Relaxed surfaces of NbGa3 (I4/mmm)

Miller indices refer to the conventional cell with roughly a = 3.8 Å, c = 8.7 Å. A slab's termination, or an adsorbate's site, needn't be the most stable one. Unless it was free, the lattice is the bulk crystal's, which may come from another functional.

A (112) slab (12 Ga and 4 Nb atoms), relaxed in r2SCAN:
16
Lattice="5.1187 0 0 0 5.3613 0 0 0 21.6309" pbc="T T F"
Ga 0.015 2.681 7.055
Ga 2.543 1.285 7.385
Ga 2.543 4.077 7.385
Nb 5.063 0 7.51
Nb 3.704 2.681 9.616
Ga 3.627 0 9.707
Ga 1.115 1.356 9.654
Ga 1.115 4.005 9.654
Ga 2.399 2.681 11.924
Nb 2.322 0 12.015
Ga 4.91 1.324 11.977
Ga 4.91 4.037 11.977
Nb 0.963 2.681 14.121
Ga 3.483 1.396 14.246
Ga 3.483 3.965 14.246
Ga 0.892 0 14.576

A (112) slab with H added as an adsorbate (24 Ga, 1 H and 8 Nb atoms), relaxed in r2SCAN with the first 16 atoms held:
33
Lattice="5.1187 5.3613 0 -5.1187 5.3613 0 0 0 21.6309" pbc="T T F"
Ga 0.015 2.681 5.805
Ga 0.015 8.042 5.805
Ga -2.576 4.077 6.135
Ga 2.543 4.077 6.135
Ga -2.576 6.646 6.135
Ga 2.543 6.646 6.135
Nb -0.056 5.361 6.26
Nb 5.063 5.361 6.26
Ga 1.115 1.356 8.404
Nb -1.415 2.681 8.366
Ga 1.115 4.005 8.404
Ga 1.115 6.717 8.404
Nb -1.415 8.042 8.366
Ga 1.115 9.366 8.404
Ga -1.492 5.361 8.457
Ga 3.627 5.361 8.457
Ga -0.223 1.306 10.72
Ga 2.366 2.676 10.664
Ga -0.224 4.038 10.713
Ga -0.233 6.699 10.731
Ga 2.405 8.042 10.67
Ga -0.19 9.379 10.674
Nb 2.323 5.348 10.836
Nb -2.809 5.374 10.751
Nb 0.983 2.74 12.902
Ga 3.611 3.984 12.908
Nb 0.973 8.065 12.851
Ga -1.673 3.99 12.986
Ga 3.53 6.775 13.013
Ga -1.682 6.789 13.077
Ga 0.734 5.391 13.289
Ga -4.161 5.412 13.36
H 1.398 3.955 14.307

A (112) slab with H added as an adsorbate (24 Ga, 1 H and 8 Nb atoms), relaxed in r2SCAN with the first 16 atoms held:
33
Lattice="5.1187 5.3613 0 -5.1187 5.3613 0 0 0 21.6309" pbc="T T F"
Ga 0.015 2.681 5.805
Ga 0.015 8.042 5.805
Ga -2.576 4.077 6.135
Ga 2.543 4.077 6.135
Ga -2.576 6.646 6.135
Ga 2.543 6.646 6.135
Nb -0.056 5.361 6.26
Nb 5.063 5.361 6.26
Ga 1.115 1.356 8.404
Nb -1.415 2.681 8.366
Ga 1.115 4.005 8.404
Ga 1.115 6.717 8.404
Nb -1.415 8.042 8.366
Ga 1.115 9.366 8.404
Ga -1.492 5.361 8.457
Ga 3.627 5.361 8.457
Ga -0.213 1.306 10.728
Ga 2.388 2.681 10.675
Ga -0.213 4.055 10.728
Ga -0.202 6.698 10.721
Ga 2.41 8.042 10.676
Ga -0.202 9.386 10.721
Nb -2.796 5.368 10.769
Nb 2.322 5.355 10.769
Nb 0.97 2.681 12.924
Nb 0.961 8.042 12.863
Ga -1.642 3.964 12.991
Ga 3.504 3.965 12.991
Ga -1.615 6.757 12.991
Ga 3.477 6.758 12.991
Ga 0.847 5.34 13.351
Ga -4.272 5.382 13.351
H 1.185 2.681 14.712

A (112) slab with N added as an adsorbate (24 Ga, 1 N and 8 Nb atoms), relaxed in r2SCAN with the first 16 atoms held:
33
Lattice="5.1187 5.3613 0 -5.1187 5.3613 0 0 0 21.6309" pbc="T T F"
Ga 0.015 2.681 5.805
Ga 0.015 8.042 5.805
Ga -2.576 4.077 6.135
Ga 2.543 4.077 6.135
Ga -2.576 6.646 6.135
Ga 2.543 6.646 6.135
Nb -0.056 5.361 6.26
Nb 5.063 5.361 6.26
Ga 1.115 1.356 8.404
Nb -1.415 2.681 8.366
Ga 1.115 4.005 8.404
Ga 1.115 6.717 8.404
Nb -1.415 8.042 8.366
Ga 1.115 9.366 8.404
Ga -1.492 5.361 8.457
Ga 3.627 5.361 8.457
Ga -0.209 1.313 10.737
Ga 2.417 2.669 10.657
Ga -0.251 4.028 10.713
Ga -0.208 6.678 10.736
Ga 2.426 8.043 10.684
Ga -0.207 9.388 10.676
Nb 2.301 5.346 10.786
Nb -2.793 5.367 10.798
Nb 0.933 2.786 12.916
Ga 3.587 4.034 12.939
Nb 0.961 8.127 12.863
Ga 3.432 6.776 12.994
Ga -1.677 6.852 13.003
Ga -1.815 4.032 13.281
Ga -4.242 5.462 13.38
Ga 0.878 5.624 13.437
N 0.003 4.027 14.04

A (112) slab with N added as an adsorbate (24 Ga, 1 N and 8 Nb atoms), relaxed in r2SCAN with the first 16 atoms held:
33
Lattice="5.1187 5.3613 0 -5.1187 5.3613 0 0 0 21.6309" pbc="T T F"
Ga 0.015 2.681 5.805
Ga 0.015 8.042 5.805
Ga -2.576 4.077 6.135
Ga 2.543 4.077 6.135
Ga -2.576 6.646 6.135
Ga 2.543 6.646 6.135
Nb -0.056 5.361 6.26
Nb 5.063 5.361 6.26
Ga 1.115 1.356 8.404
Nb -1.415 2.681 8.366
Ga 1.115 4.005 8.404
Ga 1.115 6.717 8.404
Nb -1.415 8.042 8.366
Ga 1.115 9.366 8.404
Ga -1.492 5.361 8.457
Ga 3.627 5.361 8.457
Ga 2.433 2.668 10.739
Ga -0.215 4.062 10.679
Nb 2.305 5.351 10.738
Ga -0.203 6.709 10.704
Ga 2.449 8.023 10.705
Ga -0.193 9.397 10.7
Ga -0.217 1.299 10.771
Nb -2.79 5.35 10.761
Nb 0.951 8.029 12.855
Nb 1.008 2.642 12.963
Ga -1.583 3.935 12.982
Ga 3.618 4.093 12.974
Ga 3.425 6.734 13.104
Ga -1.514 6.733 13.152
Ga 0.971 5.35 13.356
Ga -4.1 5.18 13.551
N -3.263 6.813 14.161
